Relaxed structures from a DFT study of N on O's site next to interstitial H in GeO2 (P42/mnm)

They can include metastable forms and reference structures, such as a clean host or a free molecule. Learned potentials proposed many of the starting structures, and made any amorphous part.

A periodic cell (Ge48HNO95, charge +1, net moment 1 μB), relaxed in HSE06:
145
Lattice="0 8.8155 8.5845 8.8155 0 -8.5845 0 8.8155 -8.5845" pbc="T T T"
O 7.462 7.502 -14.321
O 7.964 5.275 -12.877
Ge 6.61 6.616 -12.869
O 5.265 7.965 -12.882
O 7.977 9.67 -12.872
Ge 4.406 8.816 -11.45
Ge 8.814 4.407 -11.445
O 7.462 7.471 -11.443
Ge 8.814 8.818 -11.412
O 5.763 10.164 -11.449
O 7.462 11.873 -11.447
Ge 8.814 13.222 -11.446
O 7.962 5.263 -10.016
Ge 6.61 6.611 -10.014
O 5.264 7.961 -10.021
O 3.556 9.67 -10.017
O 7.961 9.671 -10.003
Ge 6.612 11.021 -10.013
O 5.264 12.368 -10.01
O 7.964 14.09 -10.014
O 7.426 3.075 -8.576
Ge 8.807 4.412 -8.588
O 5.752 5.754 -8.585
O 3.062 7.465 -8.597
O 7.461 7.461 -8.582
Ge 4.419 8.809 -8.592
O 1.365 10.147 -8.577
O 5.759 10.166 -8.583
O 7.463 11.879 -8.583
Ge 4.417 13.23 -8.583
O 5.77 14.582 -8.586
O 8.033 1.039 -7.154
H 8.655 1.8 -7.154
Ge 6.465 2.289 -7.154
O 5.206 3.585 -7.154
O 3.549 5.269 -7.154
O 7.964 5.257 -7.153
Ge 2.232 6.586 -7.154
Ge 6.607 6.613 -7.154
N 0.85 7.954 -7.154
O 5.259 7.957 -7.154
O 3.563 9.66 -7.153
O 7.962 9.668 -7.154
Ge 2.274 11.019 -7.154
Ge 6.615 11.019 -7.154
O 5.262 12.372 -7.154
O 7.972 14.1 -7.154
Ge 6.602 15.425 -7.154
O 5.755 1.347 -5.731
O 3.05 3.067 -5.722
O 7.426 3.075 -5.731
Ge 4.384 4.428 -5.702
Ge 8.807 4.412 -5.719
O 1.356 5.754 -5.71
O 5.752 5.754 -5.722
O 3.062 7.465 -5.71
O 7.461 7.461 -5.725
Ge 4.419 8.809 -5.715
O 1.365 10.147 -5.73
O 5.759 10.166 -5.724
O 3.059 11.877 -5.72
O 7.463 11.879 -5.724
Ge 4.417 13.23 -5.724
O 5.77 14.582 -5.721
Ge 0.042 8.764 -5.639
Ge 6.607 2.207 -4.29
O 5.251 3.552 -4.292
O 3.553 5.265 -4.277
O 7.962 5.263 -4.291
Ge 2.216 6.601 -4.277
Ge 6.61 6.611 -4.293
O 5.264 7.961 -4.286
O 3.556 9.67 -4.29
O 7.961 9.671 -4.304
Ge 2.206 11.019 -4.285
Ge 6.612 11.021 -4.294
O 0.839 12.353 -4.3
O 5.264 12.368 -4.297
O 3.561 14.075 -4.299
Ge 2.204 15.419 -4.297
O 0.865 7.942 -4.236
O 3.054 3.06 -2.86
Ge 4.413 4.402 -2.851
O 5.759 5.757 -2.861
O 7.463 7.471 -2.864
Ge 4.406 8.816 -2.857
Ge 8.814 8.818 -2.895
O 1.351 10.163 -2.856
O 5.763 10.164 -2.858
O 3.054 11.875 -2.863
O 7.462 11.874 -2.86
Ge 4.413 13.218 -2.871
O 1.358 14.56 -2.873
O 5.759 14.572 -2.862
O 3.063 16.276 -2.873
O 1.358 5.745 -2.85
O 3.063 7.46 -2.85
O 0.865 16.758 -1.487
Ge 2.206 2.204 -1.438
O 0.839 3.537 -1.422
O 3.561 5.26 -1.424
Ge 2.204 6.603 -1.425
Ge 6.61 6.616 -1.438
O 0.852 7.954 -1.414
O 5.265 7.965 -1.425
O 3.554 9.671 -1.427
O 7.977 9.67 -1.435
Ge 2.201 11.021 -1.428
Ge 6.607 11.023 -1.432
O 0.847 12.368 -1.433
O 5.251 12.368 -1.431
O 3.553 14.08 -1.446
Ge 2.216 15.416 -1.446
Ge 0.042 17.58 -0.084
O 3.059 3.061 -0.003
O 1.356 5.736 0.009
O 3.053 7.458 0.003
O 7.462 7.502 0.014
Ge 0 8.812 0.009
Ge 4.393 8.807 0.001
O 1.35 10.167 0.003
O 5.755 10.162 0.008
O 3.05 11.883 -0.001
Ge -0.001 13.225 -0.002
Ge 4.384 13.243 -0.021
O 1.356 14.57 -0.013
O 0.802 3.474 1.431
O 3.563 5.262 1.431
Ge 2.202 6.605 1.431
O 0.852 7.953 1.431
O 5.259 7.961 1.431
O 3.555 9.674 1.431
Ge 2.195 11.024 1.431
O 0.85 12.377 1.431
O 1.356 5.736 2.853
O 3.053 7.458 2.859
Ge 0 8.812 2.853
Ge 4.393 8.807 2.861
O 1.35 10.167 2.859
Ge -0.001 13.225 2.864
O 0.852 7.954 4.276
O 3.554 9.671 4.289
Ge 2.201 11.021 4.29
O 0.847 12.368 4.295
O 1.351 10.163 5.718

A periodic cell (Ge48HNO95), relaxed in HSE06:
145
Lattice="0 8.8155 8.5845 8.8155 0 -8.5845 0 8.8155 -8.5845" pbc="T T T"
O 7.455 7.464 -14.312
Ge 8.815 8.813 -14.312
O 7.963 5.267 -12.877
O 7.93 9.666 -12.894
O 7.442 7.466 -11.446
Ge 4.403 8.815 -11.446
Ge 8.744 8.82 -11.446
O 5.75 10.168 -11.446
O 7.464 11.867 -11.446
Ge 8.81 13.227 -11.446
O 7.963 5.267 -10.015
Ge 6.602 6.607 -10.009
O 5.256 7.961 -10.013
O 3.551 9.67 -10.016
O 7.931 9.666 -9.998
Ge 6.599 11.023 -10.012
O 5.255 12.374 -10.016
O 7.962 14.075 -10.014
O 7.469 3.062 -8.581
Ge 4.408 4.407 -8.584
O 5.756 5.755 -8.581
O 3.055 7.467 -8.584
O 7.455 7.464 -8.579
Ge 4.405 8.817 -8.584
O 5.748 10.171 -8.581
O 7.46 11.876 -8.584
Ge 8.814 13.221 -8.582
O 5.76 14.571 -8.585
O 7.467 16.278 -8.586
O 7.961 0.853 -7.156
Ge 6.611 2.204 -7.153
O 5.258 3.554 -7.154
O 3.555 5.265 -7.153
O 7.963 5.262 -7.153
Ge 2.203 6.613 -7.155
Ge 6.611 6.611 -7.151
O 0.85 7.957 -7.158
O 5.259 7.96 -7.152
O 3.556 9.671 -7.154
O 7.962 9.668 -7.152
Ge 2.202 11.015 -7.158
Ge 6.611 11.019 -7.154
O 5.258 12.369 -7.154
O 7.963 14.078 -7.154
Ge 6.611 15.427 -7.156
O 5.748 1.356 -5.726
O 3.055 3.061 -5.722
O 7.46 3.06 -5.723
Ge 4.404 4.412 -5.724
Ge 8.814 4.406 -5.725
O 1.355 5.751 -5.728
O 5.76 5.755 -5.723
O 3.052 7.471 -5.721
O 7.467 7.463 -5.722
Ge 4.414 8.816 -5.724
O 1.353 10.16 -5.738
O 5.77 10.164 -5.725
O 3.053 11.877 -5.726
O 7.469 11.877 -5.726
Ge 4.408 13.223 -5.723
O 5.756 14.57 -5.727
O 3.551 0.855 -4.292
Ge 2.203 2.206 -4.291
Ge 6.599 2.208 -4.295
O 0.853 3.557 -4.292
O 5.255 3.558 -4.292
O 3.554 5.274 -4.29
O 7.962 5.259 -4.293
Ge 2.192 6.615 -4.297
Ge 6.618 6.606 -4.292
O 0.817 7.934 -4.303
O 5.274 7.95 -4.294
O 3.601 9.68 -4.297
O 7.966 9.671 -4.292
Ge 2.2 11.034 -4.3
Ge 6.621 11.028 -4.297
O 0.843 12.363 -4.288
O 5.267 12.37 -4.295
O 3.559 14.083 -4.296
Ge 2.205 15.425 -4.293
Ge 6.602 15.423 -4.298
O 5.256 16.777 -4.294
O 3.055 3.062 -2.861
Ge 0 4.412 -2.861
Ge 4.403 4.415 -2.861
O 1.355 5.758 -2.861
O 5.763 5.754 -2.861
O 3.034 7.507 -2.861
O 7.47 7.462 -2.861
Ge 4.471 8.821 -2.861
H 2.082 9.251 -2.862
N 1.435 10.034 -2.861
O 5.785 10.167 -2.861
O 3.067 11.899 -2.861
O 7.47 11.879 -2.861
Ge 4.407 13.222 -2.861
O 1.351 14.569 -2.861
O 5.756 14.571 -2.861
O 3.055 16.28 -2.861
Ge 2.203 2.206 -1.432
O 0.853 3.557 -1.431
O 3.554 5.274 -1.433
Ge 2.192 6.615 -1.426
Ge 6.618 6.606 -1.43
O 0.817 7.934 -1.42
O 5.274 7.95 -1.429
O 3.601 9.68 -1.426
O 7.966 9.671 -1.431
Ge 2.2 11.034 -1.423
Ge 6.621 11.028 -1.426
O 0.843 12.363 -1.435
O 5.267 12.37 -1.428
O 3.559 14.083 -1.427
Ge 2.205 15.425 -1.43
O 0.854 16.775 -1.432
O 1.351 1.35 -0.004
O 3.054 3.061 -0.001
Ge 0.002 4.41 0.001
Ge 4.404 4.412 0.001
O 1.355 5.751 0.005
O 3.052 7.471 -0.002
Ge -0.001 8.813 0.004
Ge 4.414 8.816 0.001
O 1.353 10.16 0.015
O 5.77 10.164 0.002
O 3.053 11.877 0.003
O 1.351 14.569 -0.002
O 0.852 3.552 1.431
O 3.555 5.265 1.43
Ge 2.203 6.613 1.432
O 0.85 7.957 1.435
O 5.259 7.96 1.429
O 3.556 9.671 1.431
Ge 2.202 11.015 1.435
O 0.852 12.368 1.43
O 1.351 5.753 2.864
O 3.055 7.467 2.861
Ge 0 8.814 2.863
Ge 4.405 8.817 2.861
O 1.351 10.165 2.866
Ge 0.002 13.226 2.861
O 0.854 7.96 4.293
Ge 0.003 8.815 5.723
O 1.351 10.168 5.723
Ge 0 8.814 8.583

A periodic cell (Ge48HNO95, charge +1, net moment 1 μB), relaxed in DD-r2SCAN (24.9% exact exchange):
145
Lattice="0 8.7384 8.5328 8.7384 0 -8.5328 0 8.7384 -8.5328" pbc="T T T"
O 7.398 7.44 -14.234
O 7.893 5.233 -12.799
Ge 6.552 6.559 -12.791
O 5.221 7.894 -12.804
O 7.904 9.59 -12.794
Ge 8.737 4.369 -11.376
O 7.4 7.41 -11.373
Ge 4.368 8.74 -11.38
O 5.71 10.073 -11.379
O 7.4 11.773 -11.377
Ge 8.737 13.107 -11.376
Ge 8.737 8.742 -11.342
O 7.89 5.22 -9.955
Ge 6.552 6.554 -9.953
O 5.221 7.89 -9.96
O 3.522 9.589 -9.955
Ge 6.554 10.925 -9.951
O 7.893 13.971 -9.953
O 7.889 9.591 -9.942
O 5.221 12.258 -9.949
O 7.365 3.05 -8.523
Ge 8.73 4.375 -8.536
O 5.699 5.702 -8.532
O 3.039 7.402 -8.544
O 7.399 7.399 -8.53
Ge 4.38 8.732 -8.539
O 1.349 10.058 -8.524
O 5.705 10.075 -8.531
O 7.4 11.779 -8.53
Ge 4.378 13.115 -8.531
O 5.716 14.452 -8.533
O 7.957 1.029 -7.109
H 8.576 1.784 -7.109
Ge 6.411 2.266 -7.109
O 5.163 3.552 -7.109
O 3.517 5.225 -7.109
O 7.892 5.215 -7.109
Ge 2.214 6.528 -7.109
Ge 6.55 6.555 -7.109
N 0.845 7.884 -7.109
O 5.216 7.885 -7.109
O 3.528 9.578 -7.109
O 7.89 9.587 -7.109
Ge 2.253 10.926 -7.109
Ge 6.557 10.924 -7.109
O 5.219 12.262 -7.109
O 7.901 13.981 -7.109
Ge 6.543 15.291 -7.109
O 5.703 1.332 -5.695
O 3.026 3.043 -5.686
O 7.365 3.05 -5.696
Ge 4.347 4.389 -5.667
Ge 8.73 4.375 -5.683
O 1.343 5.701 -5.674
O 5.699 5.702 -5.687
O 3.039 7.402 -5.675
O 7.399 7.399 -5.689
Ge 4.38 8.732 -5.68
O 1.349 10.058 -5.695
O 5.705 10.075 -5.688
O 3.035 11.776 -5.684
O 7.4 11.779 -5.689
Ge 4.379 13.115 -5.688
O 5.716 14.452 -5.685
Ge 0.041 8.689 -5.603
O 3.521 0.851 -4.268
Ge 6.55 2.188 -4.263
O 5.208 3.519 -4.265
O 3.521 5.221 -4.25
O 7.89 5.22 -4.264
Ge 2.197 6.544 -4.25
Ge 6.552 6.554 -4.266
O 5.221 7.89 -4.259
O 3.521 9.589 -4.264
O 7.889 9.591 -4.277
Ge 2.186 10.923 -4.258
Ge 6.554 10.925 -4.268
O 0.835 12.243 -4.274
O 5.221 12.258 -4.27
O 3.527 13.956 -4.272
Ge 2.185 15.285 -4.27
O 0.86 7.871 -4.21
Ge 8.737 8.742 -2.877
Ge 4.374 13.103 -2.853
O 1.343 14.431 -2.854
O 3.039 16.137 -2.854
O 3.03 3.037 -2.842
Ge 4.374 4.364 -2.833
O 1.343 5.693 -2.832
O 5.706 5.704 -2.843
O 3.038 7.399 -2.832
O 7.4 7.41 -2.846
Ge 4.368 8.74 -2.839
O 1.336 10.072 -2.838
O 5.71 10.073 -2.84
O 3.03 11.775 -2.844
O 7.399 11.774 -2.842
O 5.706 14.443 -2.843
O 0.86 16.61 -1.476
Ge 2.186 2.185 -1.428
O 0.835 3.505 -1.413
O 3.527 5.217 -1.414
Ge 2.185 6.547 -1.416
Ge 6.552 6.559 -1.428
O 0.847 7.883 -1.405
O 5.221 7.894 -1.415
O 3.521 9.59 -1.418
O 7.904 9.59 -1.425
Ge 2.181 10.925 -1.418
Ge 6.55 10.927 -1.423
O 0.842 12.257 -1.424
O 5.208 12.257 -1.421
O 3.521 13.959 -1.436
Ge 2.197 15.282 -1.436
Ge 0.041 17.427 -0.083
O 3.035 3.038 -0.002
O 1.341 5.684 0.009
O 3.029 7.397 0.004
O 7.398 7.44 0.015
Ge 0 8.736 0.01
Ge 4.355 8.731 0.002
O 1.336 10.075 0.004
O 5.703 10.071 0.009
O 3.026 11.782 0
Ge 0 13.11 -0.001
Ge 4.346 13.127 -0.019
O 1.343 14.439 -0.012
O 0.802 3.446 1.423
O 3.529 5.22 1.423
Ge 2.183 6.548 1.423
O 0.848 7.882 1.423
O 5.215 7.89 1.423
O 3.521 9.593 1.423
Ge 2.177 10.928 1.423
O 0.845 12.266 1.423
O 1.341 5.684 2.837
O 3.029 7.397 2.842
Ge 0 8.736 2.836
Ge 4.355 8.731 2.845
O 1.336 10.075 2.843
Ge 0 13.11 2.848
O 0.847 7.883 4.252
Ge 2.182 10.925 4.265
O 0.842 12.257 4.27
O 1.336 10.072 5.685

A periodic cell (Ge48HNO95), relaxed in DD-r2SCAN (24.9% exact exchange):
145
Lattice="0 8.7384 8.5328 8.7384 0 -8.5328 0 8.7384 -8.5328" pbc="T T T"
O 7.393 7.401 -14.226
O 7.891 5.223 -12.799
O 7.858 9.582 -12.816
O 7.379 7.401 -11.376
Ge 4.365 8.738 -11.376
Ge 8.666 8.742 -11.376
O 5.698 10.076 -11.376
O 7.402 11.765 -11.376
Ge 8.735 13.111 -11.376
O 7.891 5.223 -9.954
O 5.213 7.888 -9.953
O 3.518 9.588 -9.955
Ge 6.542 10.927 -9.951
O 5.213 12.263 -9.955
O 7.89 13.954 -9.954
Ge 6.545 6.549 -9.948
O 7.858 9.582 -9.937
O 7.407 3.037 -8.529
Ge 4.37 4.368 -8.532
O 5.704 5.701 -8.528
O 3.031 7.404 -8.531
O 7.393 7.401 -8.527
Ge 4.367 8.74 -8.531
O 5.695 10.079 -8.529
O 7.398 11.774 -8.532
O 5.708 14.44 -8.532
O 7.405 16.138 -8.533
O 7.89 0.848 -7.112
Ge 6.554 2.184 -7.109
O 5.216 3.52 -7.11
O 3.522 5.221 -7.11
O 7.891 5.219 -7.109
Ge 2.185 6.554 -7.111
Ge 6.554 6.553 -7.108
O 0.846 7.884 -7.114
O 5.216 7.887 -7.108
O 3.523 9.589 -7.11
O 7.89 9.586 -7.108
Ge 2.183 10.919 -7.114
Ge 6.554 10.922 -7.111
O 5.216 12.258 -7.11
O 7.891 13.957 -7.111
Ge 6.554 15.292 -7.112
O 5.695 1.341 -5.691
O 3.031 3.036 -5.687
O 7.398 3.036 -5.688
Ge 4.367 4.372 -5.689
O 1.341 5.698 -5.693
O 5.708 5.702 -5.688
O 3.029 7.408 -5.686
O 7.405 7.4 -5.687
Ge 0 8.735 -5.692
Ge 4.376 8.739 -5.689
O 1.34 10.068 -5.702
O 5.718 10.072 -5.69
O 3.03 11.776 -5.691
O 7.407 11.775 -5.691
Ge 4.37 13.107 -5.688
O 5.704 14.44 -5.692
O 3.518 0.85 -4.265
Ge 2.184 2.186 -4.265
Ge 6.542 2.188 -4.269
O 0.849 3.523 -4.265
O 5.213 3.524 -4.265
O 3.521 5.229 -4.264
O 7.89 5.216 -4.266
Ge 6.561 6.547 -4.266
Ge 2.174 6.556 -4.27
O 0.813 7.861 -4.276
O 5.231 7.878 -4.267
O 3.568 9.598 -4.271
O 7.895 9.589 -4.266
Ge 2.183 10.937 -4.273
Ge 6.564 10.93 -4.27
O 0.84 12.253 -4.262
O 5.224 12.259 -4.269
O 3.526 13.962 -4.27
Ge 2.186 15.29 -4.266
Ge 6.545 15.287 -4.272
O 5.213 16.627 -4.267
O 3.032 3.038 -2.844
Ge 0.001 4.373 -2.844
Ge 4.365 4.375 -2.844
O 1.342 5.704 -2.844
O 5.71 5.701 -2.844
O 3.013 7.441 -2.844
O 7.407 7.399 -2.844
Ge 4.43 8.742 -2.844
H 2.058 9.168 -2.844
N 1.416 9.947 -2.844
O 5.732 10.075 -2.844
O 3.045 11.797 -2.844
O 7.407 11.778 -2.844
Ge 4.37 13.107 -2.844
O 1.337 14.439 -2.844
O 5.704 14.44 -2.844
O 3.032 16.14 -2.844
Ge 2.184 2.186 -1.423
O 0.849 3.523 -1.422
O 3.521 5.229 -1.424
Ge 6.561 6.547 -1.421
Ge 2.174 6.556 -1.417
O 0.813 7.861 -1.411
O 5.231 7.878 -1.42
O 3.568 9.598 -1.416
O 7.895 9.589 -1.422
Ge 2.183 10.937 -1.414
Ge 6.564 10.93 -1.417
O 0.84 12.253 -1.425
O 5.224 12.259 -1.419
O 3.526 13.962 -1.418
Ge 2.186 15.29 -1.421
O 0.85 16.626 -1.422
Ge 0.001 -0.001 -0.001
O 1.337 1.335 -0.003
O 3.031 3.036 -0.001
Ge 0.002 4.371 0.002
Ge 4.367 4.372 0.001
O 1.341 5.698 0.006
O 3.029 7.408 -0.002
Ge 0 8.735 0.005
Ge 4.376 8.739 0.002
O 1.34 10.068 0.015
O 5.718 10.072 0.002
O 3.03 11.776 0.004
Ge -0.001 13.105 0.003
O 1.338 14.439 -0.001
O 0.848 3.518 1.423
O 3.522 5.221 1.422
Ge 2.185 6.554 1.424
O 0.846 7.884 1.427
O 5.216 7.887 1.421
O 3.523 9.589 1.423
Ge 2.183 10.919 1.427
O 0.848 12.256 1.422
Ge -0.001 4.367 2.843
O 1.338 5.7 2.847
O 3.031 7.404 2.844
Ge 0.001 8.737 2.846
Ge 4.367 8.74 2.844
O 1.337 10.073 2.849
Ge 0.002 13.109 2.844
O 0.85 7.887 4.268
Ge 0.004 8.738 5.689
O 1.337 10.076 5.689

A periodic cell (Ge48HNO95, charge +1, net moment 1 μB), relaxed in r2SCAN:
145
Lattice="0 8.8232 8.6103 8.8232 0 -8.6103 0 8.8232 -8.6103" pbc="T T T"
O 7.468 7.511 -14.364
O 7.97 5.282 -12.915
Ge 6.616 6.623 -12.907
O 5.27 7.972 -12.92
O 7.984 9.68 -12.911
Ge 8.822 4.411 -11.479
O 7.47 7.48 -11.476
Ge 4.41 8.825 -11.484
O 5.768 10.172 -11.483
O 7.47 11.886 -11.48
Ge 8.822 13.234 -11.48
Ge 8.822 8.827 -11.446
O 5.27 7.968 -10.05
O 7.968 5.27 -10.046
Ge 6.616 6.617 -10.043
O 3.559 9.681 -10.046
O 7.967 9.682 -10.032
Ge 6.618 11.031 -10.042
O 5.27 12.378 -10.04
O 7.97 14.105 -10.043
O 7.433 3.081 -8.601
Ge 8.814 4.417 -8.614
O 5.756 5.758 -8.61
O 3.066 7.474 -8.622
O 7.469 7.47 -8.607
Ge 4.423 8.818 -8.617
O 1.367 10.156 -8.602
O 5.763 10.174 -8.608
O 7.471 11.891 -8.607
Ge 4.421 13.242 -8.608
Ge 8.822 13.238 -8.612
O 5.774 14.593 -8.611
O 8.037 1.041 -7.174
H 8.661 1.805 -7.174
Ge 6.471 2.29 -7.174
O 5.211 3.588 -7.174
O 3.551 5.277 -7.174
O 7.971 5.265 -7.174
Ge 2.231 6.595 -7.174
Ge 6.613 6.619 -7.174
N 0.852 7.959 -7.174
O 5.265 7.963 -7.174
O 3.567 9.671 -7.174
O 7.968 9.678 -7.174
Ge 2.278 11.031 -7.174
Ge 6.621 11.03 -7.174
O 5.268 12.382 -7.174
O 7.978 14.115 -7.174
Ge 6.608 15.439 -7.174
O 5.759 1.346 -5.747
O 3.054 3.072 -5.738
O 7.433 3.081 -5.747
Ge 4.387 4.432 -5.719
Ge 8.814 4.417 -5.735
O 1.356 5.758 -5.725
O 5.756 5.758 -5.739
O 3.066 7.474 -5.726
O 7.469 7.47 -5.741
Ge 0.044 8.77 -5.657
Ge 4.423 8.818 -5.731
O 1.366 10.156 -5.746
O 5.763 10.174 -5.74
O 3.063 11.89 -5.736
O 7.471 11.891 -5.741
Ge 4.422 13.242 -5.74
Ge 8.822 13.238 -5.737
O 5.774 14.593 -5.737
O 3.556 0.858 -4.307
Ge 6.614 2.209 -4.302
O 5.256 3.554 -4.304
O 3.556 5.271 -4.289
O 7.968 5.27 -4.302
Ge 2.218 6.607 -4.288
Ge 6.616 6.617 -4.305
O 5.27 7.968 -4.298
O 3.559 9.681 -4.302
O 7.967 9.682 -4.316
Ge 2.208 11.029 -4.296
Ge 6.618 11.031 -4.306
O 0.841 12.362 -4.313
O 5.27 12.378 -4.309
O 3.563 14.09 -4.31
Ge 2.206 15.433 -4.309
O 0.867 7.948 -4.248
O 3.057 3.065 -2.868
Ge 4.417 4.407 -2.859
O 1.358 5.749 -2.857
O 5.763 5.761 -2.869
O 3.066 7.469 -2.857
O 7.47 7.48 -2.872
Ge 4.41 8.825 -2.864
Ge 8.822 8.827 -2.902
O 1.351 10.171 -2.864
O 5.768 10.172 -2.865
O 3.057 11.888 -2.87
O 7.47 11.886 -2.868
Ge 4.417 13.23 -2.879
O 1.358 14.572 -2.881
O 5.763 14.584 -2.869
O 3.066 16.292 -2.881
O 0.867 16.772 -1.49
Ge 2.208 2.206 -1.442
O 0.841 3.539 -1.425
O 3.563 5.267 -1.427
Ge 2.206 6.61 -1.428
Ge 6.616 6.623 -1.441
O 0.853 7.961 -1.418
O 5.27 7.972 -1.428
O 3.556 9.681 -1.43
O 7.984 9.68 -1.437
Ge 2.203 11.031 -1.431
Ge 6.614 11.033 -1.436
O 0.849 12.378 -1.436
O 5.256 12.377 -1.434
O 3.556 14.095 -1.449
Ge 2.218 15.431 -1.449
Ge 0.044 17.594 -0.08
O 3.063 3.067 -0.002
O 1.356 5.74 0.01
O 3.056 7.467 0.004
O 7.468 7.511 0.016
Ge 0 8.82 0.01
Ge 4.397 8.816 0.002
O 1.35 10.175 0.004
O 5.759 10.169 0.009
O 3.054 11.895 0
Ge 4.387 13.256 -0.019
O 1.356 14.582 -0.013
O 0.804 3.476 1.436
O 3.565 5.269 1.436
Ge 2.204 6.611 1.436
O 0.854 7.96 1.436
O 5.263 7.967 1.436
O 3.556 9.685 1.436
Ge 2.197 11.034 1.436
O 0.852 12.387 1.436
O 1.356 5.74 2.863
O 3.056 7.467 2.868
Ge 0.001 8.82 2.863
Ge 4.397 8.816 2.871
O 1.35 10.175 2.869
O 0.853 7.961 4.291
Ge 2.203 11.031 4.304
O 0.849 12.378 4.309
O 1.351 10.171 5.736

A periodic cell (Ge48HNO95), relaxed in r2SCAN:
145
Lattice="0 8.8232 8.6103 8.8232 0 -8.6103 0 8.8232 -8.6103" pbc="T T T"
O 7.463 7.472 -14.355
O 7.969 5.272 -12.915
O 7.936 9.675 -12.933
O 7.449 7.473 -11.48
Ge 4.407 8.823 -11.48
Ge 8.75 8.828 -11.48
O 5.755 10.175 -11.48
O 7.472 11.878 -11.48
Ge 8.819 13.238 -11.48
O 7.969 5.272 -10.044
Ge 6.608 6.612 -10.038
O 5.262 7.966 -10.043
O 3.554 9.68 -10.045
O 7.936 9.675 -10.027
Ge 6.605 11.033 -10.042
O 5.262 12.383 -10.045
O 7.969 14.088 -10.044
O 7.477 3.065 -8.607
Ge 4.413 4.411 -8.609
O 5.761 5.758 -8.606
O 3.059 7.474 -8.609
O 7.463 7.472 -8.604
Ge 4.409 8.825 -8.609
O 5.752 10.179 -8.606
O 7.468 11.887 -8.609
O 5.765 14.582 -8.61
O 7.475 16.293 -8.611
O 7.968 0.854 -7.176
Ge 6.618 2.205 -7.174
O 5.264 3.555 -7.175
O 3.557 5.271 -7.174
O 7.969 5.268 -7.174
Ge 2.206 6.618 -7.176
Ge 6.618 6.617 -7.172
O 0.853 7.962 -7.179
O 5.265 7.965 -7.173
O 3.559 9.681 -7.175
O 7.968 9.678 -7.173
Ge 2.204 11.024 -7.179
Ge 6.618 11.029 -7.175
O 5.264 12.378 -7.175
O 7.969 14.091 -7.176
Ge 6.618 15.44 -7.177
O 1.354 10.167 -5.754
O 5.752 1.356 -5.743
O 3.059 3.065 -5.738
O 7.468 3.064 -5.74
Ge 4.409 4.415 -5.74
O 1.356 5.754 -5.745
O 5.765 5.759 -5.739
O 3.056 7.479 -5.737
O 7.475 7.47 -5.738
Ge 0 8.82 -5.744
Ge 4.418 8.824 -5.741
O 5.775 10.172 -5.742
O 3.057 11.889 -5.743
O 7.477 11.889 -5.743
Ge 4.413 13.234 -5.74
O 5.761 14.581 -5.744
O 3.554 0.856 -4.304
Ge 2.205 2.208 -4.303
Ge 6.605 2.209 -4.308
O 0.855 3.559 -4.304
O 5.262 3.56 -4.304
O 3.557 5.28 -4.302
O 7.969 5.265 -4.305
Ge 2.195 6.62 -4.309
Ge 6.625 6.611 -4.305
O 0.818 7.938 -4.316
O 5.281 7.955 -4.306
O 3.605 9.691 -4.31
O 7.973 9.68 -4.304
Ge 2.203 11.043 -4.312
Ge 6.628 11.037 -4.309
O 0.845 12.372 -4.3
O 5.273 12.379 -4.307
O 3.562 14.096 -4.308
Ge 2.207 15.438 -4.305
Ge 6.608 15.436 -4.311
O 5.262 16.79 -4.306
O 3.06 3.066 -2.869
Ge 0 4.415 -2.869
Ge 4.407 4.418 -2.869
O 1.356 5.761 -2.869
O 5.768 5.757 -2.869
O 3.039 7.515 -2.869
O 7.478 7.469 -2.869
Ge 4.476 8.827 -2.869
H 2.081 9.258 -2.87
N 1.434 10.042 -2.869
O 5.79 10.175 -2.869
O 3.072 11.911 -2.869
O 7.478 11.891 -2.869
Ge 4.412 13.234 -2.869
O 1.352 14.58 -2.869
O 5.761 14.581 -2.869
O 3.06 16.295 -2.869
Ge 2.205 2.208 -1.436
O 0.855 3.559 -1.435
O 3.557 5.28 -1.437
Ge 2.195 6.62 -1.43
Ge 6.625 6.611 -1.434
O 0.818 7.938 -1.423
O 5.281 7.955 -1.433
O 3.605 9.691 -1.429
O 7.973 9.68 -1.435
Ge 2.203 11.043 -1.427
Ge 6.628 11.037 -1.43
O 0.845 12.372 -1.439
O 5.273 12.379 -1.432
O 3.562 14.096 -1.431
Ge 2.207 15.438 -1.434
O 0.857 16.788 -1.435
Ge 0.001 -0.001 -0.001
O 1.351 1.349 -0.004
O 3.059 3.065 -0.001
Ge 0.002 4.414 0.002
Ge 4.409 4.415 0.001
O 1.356 5.754 0.006
O 3.056 7.479 -0.002
Ge 0 8.82 0.005
Ge 4.418 8.824 0.002
O 1.354 10.167 0.015
O 5.775 10.171 0.003
O 3.057 11.889 0.004
Ge -0.001 13.232 0.003
O 1.352 14.58 -0.002
O 0.854 3.553 1.436
O 3.557 5.271 1.435
Ge 2.206 6.618 1.437
O 0.853 7.962 1.44
O 5.265 7.965 1.434
O 3.559 9.681 1.436
Ge 2.204 11.024 1.44
O 0.854 12.377 1.435
Ge -0.001 4.409 2.868
O 1.352 5.756 2.873
O 3.059 7.474 2.87
Ge 0.001 8.822 2.872
Ge 4.409 8.825 2.87
O 1.351 10.173 2.875
Ge 0.002 13.237 2.87
O 0.857 7.965 4.307
Ge 0.004 8.822 5.741
O 1.351 10.175 5.741
